Relaxed structures from a DFT study of a C dangling bond (backed by three Si) near the interface of SiO2 on the polar faces of 4H-SiC

They can include metastable forms and reference structures, such as a clean host or a free molecule. Learned potentials proposed many of the starting structures, and made any amorphous part.

A reaction's end (C91H9O63Si120, charge -1), relaxed in r2SCAN:
283
Lattice="11.0972 0 0 -0.4268 11.089 0 -0.8096 0.6209 25.9901" pbc="T T T"
C 4.037 4.64 0.5
C 0.992 5.263 0.621
C 3.133 7.644 0.613
C 7.931 1.076 0.744
C 4.905 1.634 0.672
C 6.101 6.888 0.743
C 8.25 9.044 0.742
C 10.814 0.16 0.786
C 1.854 2.39 0.78
C 9.966 3.093 0.843
C 6.98 3.888 0.824
Si 10.724 6.604 0.829
C 0.163 8.4 0.767
C 5.273 9.834 0.793
C 2.291 10.582 0.76
C 8.938 6.038 0.901
Si 3.593 2.907 1.238
Si 2.717 5.864 1.155
Si 5.7 5.143 1.316
Si 4.828 8.105 1.345
Si 1.857 8.838 1.345
Si 7.006 10.344 1.279
Si 1.43 0.681 1.394
Si 6.557 2.183 1.377
Si 0.574 3.611 1.384
Si 7.782 7.341 1.429
Si 9.958 9.538 1.4
Si 3.999 11.053 1.376
Si 9.598 1.401 1.514
Si 8.668 4.335 1.467
C 2.719 5.855 3.113
C 3.59 2.91 3.171
C 5.69 5.126 3.216
C -0.274 6.58 3.168
C 4.836 8.091 3.231
C 1.871 8.817 3.231
C 6.997 10.331 3.205
C 1.436 0.681 3.273
C 6.559 2.159 3.263
C 0.587 3.628 3.264
C 8.689 4.351 3.321
C 7.818 7.354 3.291
C 9.966 9.54 3.273
C 3.998 11.044 3.256
C 9.565 1.4 3.35
Si 2.305 4.143 3.812
Si 4.404 6.356 3.826
Si 1.407 7.066 3.783
Si 9.576 7.787 3.846
Si 6.134 0.44 3.873
Si 3.151 1.191 3.861
Si 0.177 1.917 3.921
Si 8.265 2.64 3.92
Si 5.276 3.4 3.853
Si 10.418 4.9 3.851
Si 7.403 5.611 3.876
Si 6.549 8.593 3.861
Si 3.562 9.313 3.872
Si 0.585 10.034 3.879
Si 8.694 10.76 3.908
C 2.314 4.134 5.733
C 4.421 6.354 5.736
C 1.456 7.079 5.723
C 6.136 0.425 5.769
C 3.153 1.182 5.768
C 0.17 1.907 5.801
C 8.264 2.633 5.798
C 5.282 3.389 5.758
C 10.413 4.861 5.762
C 7.407 5.605 5.767
C 9.557 7.814 5.761
C 6.551 8.581 5.76
C 3.572 9.312 5.77
C 0.591 10.038 5.779
C 8.691 10.761 5.792
Si 1.45 0.675 6.403
Si 9.55 1.4 6.394
Si 6.554 2.144 6.389
Si 3.58 2.903 6.387
Si 0.606 3.643 6.372
Si 8.704 4.371 6.371
Si 5.697 5.122 6.367
Si 2.723 5.858 6.369
Si -0.246 6.586 6.356
Si 7.84 7.339 6.36
Si 4.85 8.076 6.378
Si 1.871 8.796 6.378
Si 9.98 9.531 6.393
Si 6.984 10.287 6.406
Si 4.003 11.032 6.395
C -0.238 6.587 8.248
C 7.838 7.339 8.245
C 1.452 0.675 8.299
C 9.553 1.395 8.271
C 6.553 2.132 8.275
C 3.586 2.891 8.293
C 0.618 3.634 8.262
C 8.707 4.363 8.258
C 5.699 5.117 8.255
C 2.73 5.848 8.28
C 4.858 8.069 8.277
C 1.879 8.799 8.281
C 9.986 9.539 8.287
C 6.989 10.287 8.301
C 4.007 11.025 8.296
Si 6.968 3.864 8.844
Si 9.139 6.119 8.829
Si 7.85 0.923 8.924
Si 4.855 1.657 8.944
Si 1.882 2.406 8.925
Si 10.015 3.112 8.855
Si 4.005 4.615 8.919
Si 1.026 5.352 8.909
Si 6.14 6.837 8.892
Si 3.16 7.569 8.917
Si 0.172 8.303 8.902
Si 8.274 9.05 8.907
Si 5.283 9.788 8.927
Si 2.304 10.524 8.917
Si -0.689 11.268 8.913
C 10.03 3.095 10.722
C 6.964 3.849 10.699
C 9.141 6.119 10.684
C 7.858 0.923 10.838
C 1.886 2.409 10.838
C 4.016 4.611 10.832
C 1.03 5.343 10.827
C 6.145 6.831 10.794
C 3.171 7.568 10.829
C 0.173 8.295 10.8
C 8.277 9.044 10.806
C 5.289 9.784 10.835
C 2.305 10.523 10.811
C -0.689 11.273 10.81
C 4.858 1.651 10.877
Si 8.712 4.355 11.112
Si 1.452 0.675 11.416
Si 5.75 5.093 11.396
Si -0.278 6.561 11.403
Si 7.862 7.298 11.395
Si 1.876 8.798 11.426
Si 9.994 9.541 11.405
Si 7.003 10.276 11.445
Si 9.568 1.425 11.462
Si 6.585 2.163 11.459
Si 3.58 2.901 11.503
Si 0.583 3.622 11.462
Si 2.743 5.844 11.46
Si 4.881 8.059 11.468
Si 4.001 10.997 11.483
C 8.721 4.333 12.838
C 1.461 0.673 13.277
C 5.798 5.075 13.281
C -0.302 6.529 13.309
C 7.884 7.265 13.294
C 1.863 8.792 13.306
C 10.001 9.553 13.28
C 7.009 10.269 13.333
C 6.602 2.169 13.398
C 0.548 3.622 13.422
C 2.766 5.855 13.371
C 4.903 8.049 13.414
C 4.004 10.975 13.409
C 9.568 1.447 13.45
C 3.567 2.916 13.468
Si 7.619 5.434 13.81
Si 8.339 2.874 13.897
Si 10.178 4.789 13.864
Si 4.538 6.294 13.932
Si 1.403 7.068 13.908
Si 9.58 7.808 13.857
Si 0.603 10.04 13.896
Si 8.714 10.769 13.947
Si 6.159 0.413 13.963
Si 3.15 1.143 13.967
Si 0.211 1.869 14.006
Si 5.331 3.406 13.972
Si 2.234 4.188 14.046
Si 6.646 8.519 13.971
Si 3.543 9.209 14.041
C 8.701 4.403 15.164
H 1.242 7.141 15.355
O 9.525 7.933 15.491
O 0.664 10.204 15.545
O 2.954 1.023 15.601
O 5.497 3.616 15.607
O 4.784 6.161 15.565
O 6.973 8.547 15.607
O 8.717 10.502 15.583
O 5.653 11.458 15.579
O 0.424 1.653 15.67
O 1.998 4.462 15.667
O 3.327 8.927 15.664
Si 8.47 8.988 16.145
Si 1.531 0.537 16.229
H 8.68 4.442 16.249
Si 5.186 4.912 16.529
Si 6.255 0.665 17.139
H 10.414 1.7 17.102
Si 2.398 5.115 17.102
O 2.423 6.731 17.104
Si 3.083 8.218 17.118
O 7.476 1.7 17.322
O 3.885 4.576 17.426
O 4.913 1.367 17.717
O 6.288 5.269 17.653
O 8.739 8.914 17.712
O 4.548 8.122 17.789
O 1.236 11.486 17.826
O 6.11 10.327 17.866
O 10.036 1.46 17.961
O 2.11 9.088 18.073
O 1.502 4.529 18.313
Si 8.627 2.085 18.39
O 8.726 3.711 18.471
Si 5.586 9.002 18.646
O 8.959 6.422 18.688
Si 8.398 7.927 18.944
Si 1.487 10.309 18.938
Si 4.586 2.147 19.099
O 6.784 8.002 19.072
O 3.018 2.505 19.161
Si 5.912 4.983 19.248
O 5.511 3.424 19.354
Si 8.733 5.002 19.456
Si 1.93 3.604 19.592
O 0.058 10 19.611
O 8.196 1.405 19.797
H 4.872 5.87 19.756
O 4.845 9.509 19.975
O 0.583 2.89 20.138
O 7.264 5.145 20.127
O 2.507 10.647 20.173
O 4.992 1.12 20.268
O 9.077 8.522 20.268
O 9.859 4.76 20.574
Si 4.066 10.731 20.669
O 2.57 4.499 20.804
Si -0.971 9.628 20.802
Si -0.437 3.52 21.246
Si 8.708 1.106 21.301
O 9.268 10.9 21.327
O 1.374 6.669 21.58
O 9.61 2.396 21.726
O -0.113 8.931 21.987
Si 1.805 5.171 22.075
O 7.377 0.896 22.227
O 4.534 10.647 22.213
O 0.537 4.162 22.388
Si 0.422 7.534 22.584
O -0.778 6.47 22.848
Si 5.639 11.48 23.082
O 2.635 5.4 23.436
O 5.229 1.507 23.864
O 1.297 7.817 23.923
O 8.865 4.64 24.21
O 4.248 3.694 24.284
Si 9.967 5.894 24.315
O 5.077 6.035 24.338
O 3.998 8.288 24.298
O 2.292 10.123 24.312
O 6.151 10.557 24.287
O -0.033 11.368 24.333
O 2.644 1.604 24.369
O 9.73 2.144 24.356
O 6.773 8.176 24.381
O 8.686 10.463 24.366
Si 3.715 5.155 24.621
Si 4.105 2.193 24.783
Si 2.46 8.577 24.751
Si 10.025 0.637 24.917
Si 5.333 7.544 24.875
Si 7.349 9.659 24.883
Si 1.469 11.361 24.91
Si 8.777 3.245 25.098
O 9.631 7.257 25.075
O 0.175 5.367 25.198
O 7.421 2.219 25.338
H 0.962 3.027 25.677
H 6.232 4.497 25.722
H -0.619 9.196 25.675
H 4.431 10.462 25.691
H 7.85 6.58 25.838

A reaction's end (C91H9O63Si120, charge -1), relaxed in HSE06:
283
Lattice="11.0972 0 0 -0.4268 11.089 0 -0.8096 0.6209 25.9901" pbc="T T T"
C 4.055 4.641 0.525
C 3.157 7.628 0.642
C 7.943 1.021 0.721
C 4.922 1.622 0.669
C 0.962 5.305 0.739
C 9.229 6.312 0.652
C 6.144 6.875 0.719
C 8.265 9.078 0.708
C 10.847 0.11 0.786
C 1.889 2.388 0.786
C 10.067 3.006 0.806
C 6.986 3.886 0.796
H 8.871 5.304 0.816
C 0.201 8.314 0.827
C 5.29 9.816 0.797
C 2.31 10.57 0.776
Si 2.746 5.853 1.19
Si 3.629 2.894 1.254
Si 5.737 5.136 1.318
Si 7.834 7.391 1.334
Si 7.018 10.343 1.272
Si 1.447 0.669 1.4
Si 6.599 2.158 1.402
Si 0.607 3.583 1.41
Si -0.204 6.612 1.444
Si 4.862 8.091 1.35
Si 1.896 8.836 1.363
Si 9.984 9.511 1.391
Si 4.023 11.045 1.379
Si 9.596 1.357 1.547
Si 8.583 3.662 1.705
C 2.747 5.845 3.14
C 3.609 2.904 3.179
C 5.725 5.113 3.215
C 7.869 7.335 3.219
C 4.868 8.073 3.232
C 1.902 8.809 3.249
C 7.025 10.322 3.201
C 1.472 0.668 3.278
C 6.527 2.131 3.287
C 0.61 3.611 3.285
C -0.217 6.577 3.292
C 9.996 9.51 3.272
C 4.023 11.025 3.256
C 9.631 1.338 3.383
C 8.748 4.427 3.37
Si 8.288 2.613 3.799
Si 2.332 4.125 3.83
Si 4.446 6.34 3.832
Si 6.587 8.58 3.83
Si 6.15 0.426 3.882
Si 3.185 1.179 3.863
Si 0.207 1.885 3.938
Si 5.297 3.382 3.864
Si 10.444 4.861 3.911
Si 7.441 5.615 3.865
Si 1.494 7.076 3.854
Si 9.576 7.796 3.885
Si 3.598 9.306 3.875
Si 0.61 10.029 3.887
Si 8.727 10.736 3.918
C 2.341 4.124 5.744
C 4.446 6.343 5.737
C 6.585 8.562 5.737
C 6.162 0.405 5.773
C 3.181 1.171 5.77
C 0.199 1.897 5.813
C 8.289 2.614 5.76
C 5.307 3.383 5.763
C 10.448 4.849 5.79
C 7.431 5.601 5.759
C 1.488 7.072 5.754
C 9.579 7.8 5.773
C 3.601 9.302 5.771
C 0.615 10.028 5.785
C 8.715 10.74 5.798
Si 1.477 0.668 6.407
Si 9.564 1.395 6.377
Si 6.592 2.134 6.37
Si 3.611 2.892 6.391
Si 0.638 3.627 6.386
Si 8.719 4.342 6.35
Si 5.725 5.112 6.365
Si 2.757 5.843 6.383
Si -0.221 6.574 6.374
Si 7.859 7.324 6.363
Si 4.881 8.065 6.37
Si 1.901 8.796 6.391
Si 10.004 9.525 6.401
Si 7.008 10.271 6.401
Si 4.032 11.024 6.396
C 8.726 4.354 8.247
C 7.858 7.333 8.242
C 1.477 0.668 8.3
C 9.574 1.387 8.261
C 6.575 2.123 8.264
C 3.609 2.884 8.293
C 0.643 3.626 8.268
C 5.721 5.112 8.252
C 2.755 5.841 8.285
C -0.215 6.582 8.253
C 4.883 8.063 8.27
C 1.903 8.795 8.285
C 10.009 9.531 8.289
C 7.009 10.276 8.296
C 4.029 11.019 8.296
Si 10.034 3.103 8.843
Si 6.989 3.854 8.83
Si 9.158 6.11 8.819
Si 7.871 0.917 8.912
Si 4.88 1.651 8.939
Si 1.906 2.399 8.926
Si 4.03 4.607 8.917
Si 1.049 5.344 8.91
Si 6.161 6.83 8.887
Si 3.185 7.564 8.915
Si 0.194 8.299 8.902
Si 8.293 9.044 8.904
Si 5.304 9.783 8.922
Si 2.328 10.521 8.917
Si -0.669 11.265 8.906
C 10.049 3.091 10.709
C 6.979 3.846 10.685
C 9.159 6.119 10.671
C 7.875 0.921 10.827
C 1.905 2.407 10.834
C 4.034 4.607 10.826
C 1.049 5.34 10.822
C 6.162 6.829 10.787
C 3.19 7.566 10.823
C 0.191 8.293 10.794
C 8.293 9.043 10.8
C 5.305 9.782 10.829
C 2.324 10.522 10.808
C -0.671 11.272 10.801
C 4.876 1.648 10.871
Si 8.729 4.351 11.086
Si 1.468 0.673 11.406
Si 9.584 1.423 11.448
Si 6.602 2.163 11.446
Si 5.768 5.09 11.383
Si -0.262 6.558 11.393
Si 7.88 7.296 11.383
Si 1.894 8.797 11.417
Si 10.011 9.54 11.393
Si 7.017 10.278 11.436
Si 3.597 2.899 11.498
Si 0.599 3.619 11.453
Si 2.761 5.841 11.451
Si 4.898 8.058 11.461
Si 4.019 10.996 11.478
C 8.736 4.335 12.811
C 1.473 0.675 13.265
C 5.815 5.079 13.266
C -0.289 6.528 13.296
C 7.898 7.265 13.28
C 1.875 8.793 13.293
C 10.014 9.554 13.264
C 7.017 10.277 13.326
C 9.58 1.45 13.429
C 6.618 2.175 13.381
C 0.56 3.623 13.409
C 2.781 5.856 13.358
C 4.916 8.053 13.404
C 4.017 10.977 13.404
C 3.579 2.92 13.462
Si 10.19 4.789 13.839
Si 7.635 5.433 13.785
Si 9.593 7.81 13.841
Si 8.353 2.879 13.868
Si 4.552 6.295 13.916
Si 1.417 7.068 13.891
Si 0.615 10.043 13.88
Si 8.726 10.772 13.924
Si 6.168 0.426 13.96
Si 3.158 1.145 13.957
Si 0.221 1.87 13.988
Si 5.346 3.412 13.955
Si 2.243 4.194 14.038
Si 6.661 8.523 13.954
Si 3.553 9.212 14.03
C 8.716 4.404 15.127
H 1.257 7.138 15.339
O 4.79 6.161 15.546
O 9.536 7.939 15.473
O 0.667 10.21 15.526
O 6.069 0.436 15.579
O 2.95 1.025 15.588
O 5.51 3.628 15.587
O 6.989 8.557 15.586
O 3.323 8.938 15.65
O 8.732 10.508 15.556
O 0.424 1.654 15.65
O 1.99 4.482 15.657
Si 8.484 8.998 16.118
Si 1.526 0.541 16.211
H 8.699 4.442 16.212
Si 5.183 4.913 16.511
Si 6.219 0.746 17.139
H 10.395 1.763 17.073
Si 2.398 5.135 17.09
O 2.438 6.749 17.086
Si 3.071 8.245 17.107
O 7.452 1.767 17.325
O 3.878 4.573 17.4
O 6.267 5.276 17.647
O 4.887 1.467 17.725
O 8.744 8.943 17.686
O 4.527 8.185 17.792
O 1.223 11.491 17.811
O 10.021 1.554 17.938
O 6.056 10.406 17.865
O 2.076 9.095 18.06
O 1.509 4.591 18.326
Si 8.61 2.156 18.382
O 8.708 3.78 18.497
Si 5.566 9.068 18.64
O 8.94 6.481 18.705
Si 8.383 7.988 18.932
Si 1.474 10.32 18.931
O 6.772 8.073 19.041
Si 4.549 2.214 19.125
Si 5.873 5.034 19.24
O 2.988 2.599 19.254
O 5.476 3.483 19.403
Si 8.692 5.07 19.477
Si 1.891 3.706 19.645
O 0.061 10.024 19.641
H 4.827 5.934 19.715
O 8.186 1.464 19.779
O 4.849 9.55 19.988
O 7.217 5.222 20.124
O 0.534 3.005 20.177
O 2.506 10.661 20.152
O 4.96 1.157 20.261
O 9.044 8.598 20.255
O 9.789 4.846 20.629
Si 4.054 10.767 20.667
Si 10.093 9.689 20.811
O 2.46 4.636 20.869
Si 8.677 1.167 21.285
Si -0.503 3.599 21.284
O 9.249 10.976 21.307
O 9.552 2.463 21.73
O 1.125 6.703 21.732
O -0.216 9.001 22.044
O 7.344 0.948 22.194
Si 1.686 5.241 22.17
O 4.518 10.694 22.212
O 0.431 4.224 22.466
Si 0.24 7.623 22.731
O 10.039 6.73 23.136
Si 5.619 11.546 23.067
O 2.546 5.481 23.512
O 5.209 1.582 23.83
O 1.158 7.914 24.031
O 8.793 4.541 24.212
O 9.74 2.064 24.339
O 4.132 3.706 24.263
O 5.064 6.016 24.324
O 3.921 8.206 24.287
O 6.649 8.274 24.311
O 8.7 10.411 24.346
O 6.161 10.667 24.287
O -0.012 11.289 24.347
O 2.628 1.59 24.379
O 2.349 10.124 24.351
Si 9.618 5.944 24.477
Si 3.684 5.177 24.638
Si 4.079 2.207 24.784
Si 5.298 7.534 24.847
Si 2.428 8.575 24.788
Si 7.312 9.699 24.851
Si 1.485 11.342 24.929
Si 9.621 11.659 24.922
Si 8.791 3.149 25.098
O 8.703 7.052 25.25
O -0.093 5.696 25.313
O 7.43 2.17 25.351
H 0.993 3.018 25.683
H 6.288 4.511 25.702
H -0.632 8.886 25.724
H 4.445 10.449 25.695

A reaction's end (C91H9O63Si120, charge -1), relaxed in HSE06:
283
Lattice="11.0972 0 0 -0.4268 11.089 0 -0.8096 0.6209 25.9901" pbc="T T T"
C 4.06 4.63 0.515
C 3.165 7.621 0.644
C 4.93 1.635 0.662
C 0.97 5.298 0.743
C 6.152 6.854 0.716
C 8.268 9.031 0.721
C 10.846 0.114 0.788
C 7.955 1.036 0.752
C 1.881 2.381 0.781
C 10.001 3.051 0.813
C 7.027 3.888 0.793
C 9.18 6.065 0.822
C 0.179 8.286 0.826
C 5.301 9.812 0.803
C 2.314 10.559 0.78
Si 3.63 2.899 1.24
Si 2.758 5.842 1.182
Si 6.611 2.236 1.326
Si 5.784 5.079 1.277
Si 4.879 8.074 1.343
Si 7.028 10.332 1.292
Si 1.454 0.662 1.396
Si 0.591 3.576 1.398
Si 8.665 4.306 1.369
Si 7.848 7.312 1.356
Si 1.892 8.815 1.357
Si 9.976 9.499 1.389
Si 4.036 11.049 1.373
Si 9.621 1.369 1.513
Si -0.235 6.576 1.451
C 2.749 5.841 3.138
C 6.592 2.136 3.249
C 3.62 2.896 3.173
C 5.717 5.118 3.212
C 7.873 7.315 3.244
C 4.874 8.069 3.23
C 1.904 8.803 3.246
C 7.031 10.306 3.21
C 1.467 0.666 3.277
C 0.619 3.607 3.279
C 8.745 4.359 3.277
C -0.222 6.57 3.306
C 9.997 9.519 3.273
C 4.033 11.034 3.254
C 9.6 1.386 3.35
Si 5.319 3.386 3.836
Si 2.342 4.122 3.824
Si 4.449 6.335 3.828
Si 6.59 8.566 3.839
Si 6.171 0.431 3.866
Si 3.186 1.179 3.859
Si 0.206 1.895 3.927
Si 8.29 2.639 3.886
Si 10.438 4.839 3.897
Si 7.434 5.582 3.85
Si 1.496 7.067 3.855
Si 9.577 7.799 3.891
Si 3.607 9.305 3.868
Si 0.616 10.024 3.885
Si 8.722 10.75 3.905
C 5.312 3.378 5.749
C 2.344 4.123 5.741
C 4.449 6.344 5.739
C 6.588 8.561 5.743
C 6.167 0.411 5.765
C 3.183 1.171 5.767
C 0.2 1.895 5.804
C 8.295 2.63 5.777
C 10.445 4.848 5.782
C 7.44 5.594 5.753
C 1.493 7.072 5.755
C 9.583 7.804 5.778
C 3.605 9.302 5.767
C 0.62 10.027 5.783
C 8.722 10.751 5.788
Si 1.481 0.667 6.402
Si 9.576 1.395 6.383
Si 6.584 2.135 6.373
Si 3.615 2.892 6.384
Si 0.641 3.628 6.38
Si 8.726 4.359 6.368
Si 5.728 5.109 6.355
Si 2.762 5.842 6.382
Si -0.217 6.576 6.37
Si 7.862 7.323 6.36
Si 4.882 8.064 6.37
Si 1.907 8.796 6.388
Si 10.008 9.529 6.398
Si 7.012 10.274 6.396
Si 4.036 11.024 6.39
C 5.725 5.111 8.245
C 7.861 7.332 8.241
C 1.479 0.669 8.296
C 9.576 1.39 8.26
C 6.58 2.125 8.262
C 3.613 2.884 8.288
C 0.645 3.627 8.262
C 8.73 4.356 8.254
C 2.758 5.841 8.285
C -0.212 6.582 8.251
C 4.885 8.064 8.27
C 1.907 8.796 8.283
C 10.011 9.534 8.287
C 7.013 10.278 8.292
C 4.033 11.02 8.291
Si 10.04 3.105 8.846
Si 6.99 3.857 8.832
Si 9.162 6.114 8.822
Si 7.873 0.918 8.912
Si 4.882 1.651 8.937
Si 1.91 2.401 8.922
Si 4.033 4.607 8.914
Si 1.052 5.345 8.909
Si 6.163 6.83 8.885
Si 3.188 7.565 8.914
Si 0.198 8.3 8.9
Si 8.295 9.045 8.901
Si 5.307 9.784 8.92
Si 2.331 10.522 8.915
Si -0.665 11.266 8.905
C 10.052 3.092 10.709
C 6.982 3.847 10.684
C 9.162 6.12 10.672
C 7.877 0.922 10.825
C 1.907 2.409 10.831
C 4.037 4.608 10.824
C 1.051 5.341 10.82
C 6.164 6.83 10.784
C 3.192 7.567 10.822
C 0.193 8.294 10.792
C 8.294 9.045 10.798
C 5.308 9.784 10.827
C 2.327 10.524 10.806
C -0.669 11.274 10.799
C 4.879 1.65 10.869
Si 8.731 4.353 11.086
Si 1.471 0.675 11.405
Si 9.586 1.425 11.449
Si 6.605 2.164 11.446
Si 5.77 5.092 11.383
Si 2.763 5.842 11.449
Si -0.259 6.56 11.393
Si 7.881 7.298 11.383
Si 1.896 8.798 11.416
Si 10.013 9.542 11.391
Si 7.019 10.28 11.436
Si 3.6 2.901 11.497
Si 0.603 3.62 11.454
Si 4.9 8.06 11.46
Si 4.021 10.998 11.478
C 8.739 4.337 12.811
C 1.475 0.676 13.264
C 5.817 5.08 13.264
C -0.286 6.53 13.295
C 7.9 7.267 13.279
C 1.877 8.795 13.292
C 10.015 9.556 13.262
C 7.019 10.279 13.326
C 9.582 1.451 13.428
C 6.62 2.177 13.379
C 0.562 3.625 13.409
C 2.783 5.857 13.355
C 4.918 8.055 13.403
C 4.019 10.979 13.403
C 3.581 2.921 13.461
Si 10.192 4.79 13.839
Si 7.637 5.434 13.785
Si 9.595 7.812 13.84
Si 8.355 2.88 13.868
Si 4.554 6.297 13.914
Si 1.42 7.069 13.89
Si 0.617 10.044 13.88
Si 8.728 10.773 13.924
Si 6.17 0.429 13.962
Si 3.159 1.146 13.959
Si 0.223 1.871 13.99
Si 5.348 3.414 13.954
Si 2.245 4.196 14.039
Si 6.664 8.525 13.955
Si 3.555 9.214 14.031
C 8.718 4.406 15.127
H 1.263 7.139 15.338
O 4.79 6.163 15.543
O 9.538 7.941 15.471
O 0.668 10.212 15.525
O 6.069 0.443 15.58
O 2.949 1.026 15.589
O 5.511 3.63 15.585
O 6.992 8.56 15.586
O 8.735 10.51 15.555
O 0.425 1.654 15.651
O 1.99 4.487 15.657
O 3.326 8.939 15.65
Si 8.487 9 16.119
Si 1.526 0.541 16.215
H 8.701 4.446 16.212
Si 5.183 4.916 16.508
Si 6.215 0.751 17.143
H 10.389 1.759 17.087
Si 2.399 5.137 17.092
O 2.442 6.752 17.085
Si 3.075 8.248 17.11
O 7.445 1.775 17.331
O 3.879 4.574 17.396
O 6.27 5.285 17.637
O 4.879 1.465 17.73
O 8.751 8.945 17.685
O 4.53 8.191 17.796
O 1.22 11.49 17.815
O 10.01 1.539 17.946
O 6.059 10.409 17.863
O 2.078 9.098 18.061
O 1.511 4.596 18.328
Si 8.604 2.155 18.391
O 8.718 3.778 18.501
Si 5.573 9.073 18.643
O 8.954 6.482 18.698
Si 8.391 7.988 18.931
Si 1.477 10.321 18.938
O 6.78 8.075 19.037
Si 4.552 2.221 19.131
Si 5.878 5.039 19.232
O 2.994 2.618 19.272
O 5.491 3.485 19.387
Si 8.702 5.074 19.475
Si 1.889 3.722 19.658
H 4.826 5.931 19.708
O 0.072 10.018 19.659
O 8.174 1.463 19.786
O 4.861 9.558 19.992
O 7.223 5.239 20.107
O 0.534 3.014 20.183
O 2.516 10.666 20.151
O 4.966 1.165 20.266
O 9.052 8.593 20.255
O 9.786 4.847 20.639
Si 4.062 10.774 20.672
Si -1.002 9.684 20.823
O 2.441 4.665 20.878
Si 8.674 1.162 21.29
Si -0.507 3.599 21.296
O 9.247 10.973 21.304
O 9.551 2.456 21.728
O 1.056 6.694 21.762
O -0.236 9.004 22.071
O 7.351 0.927 22.208
Si 1.668 5.25 22.191
O 4.518 10.699 22.218
H 6.69 4.069 22.267
O 0.425 4.215 22.482
H 6.149 3.812 22.706
Si 0.204 7.627 22.776
Si 5.625 11.534 23.083
O 9.984 6.785 23.228
O 2.535 5.509 23.521
O 5.226 1.572 23.855
O 1.16 7.916 24.049
O 8.853 4.465 24.13
O 4.069 3.688 24.203
O 9.759 2.053 24.342
O 5.052 6.014 24.285
O 3.948 8.218 24.303
O 6.683 8.244 24.31
O 6.157 10.636 24.295
O 2.631 1.571 24.386
O 2.36 10.115 24.353
O 8.701 10.392 24.363
O -0.012 11.262 24.362
Si 9.596 5.877 24.508
Si 3.695 5.167 24.627
Si 4.077 2.211 24.776
Si 5.321 7.506 24.844
Si 2.447 8.565 24.789
Si 7.312 9.673 24.859
Si 1.49 11.325 24.93
Si 9.619 11.65 24.917
Si 8.773 3.131 25.084
O -0.089 5.669 25.319
O 7.489 2.064 25.362
O 8.582 6.789 25.382
H 0.987 3.009 25.678
H -0.651 8.862 25.721
H 4.467 10.445 25.7
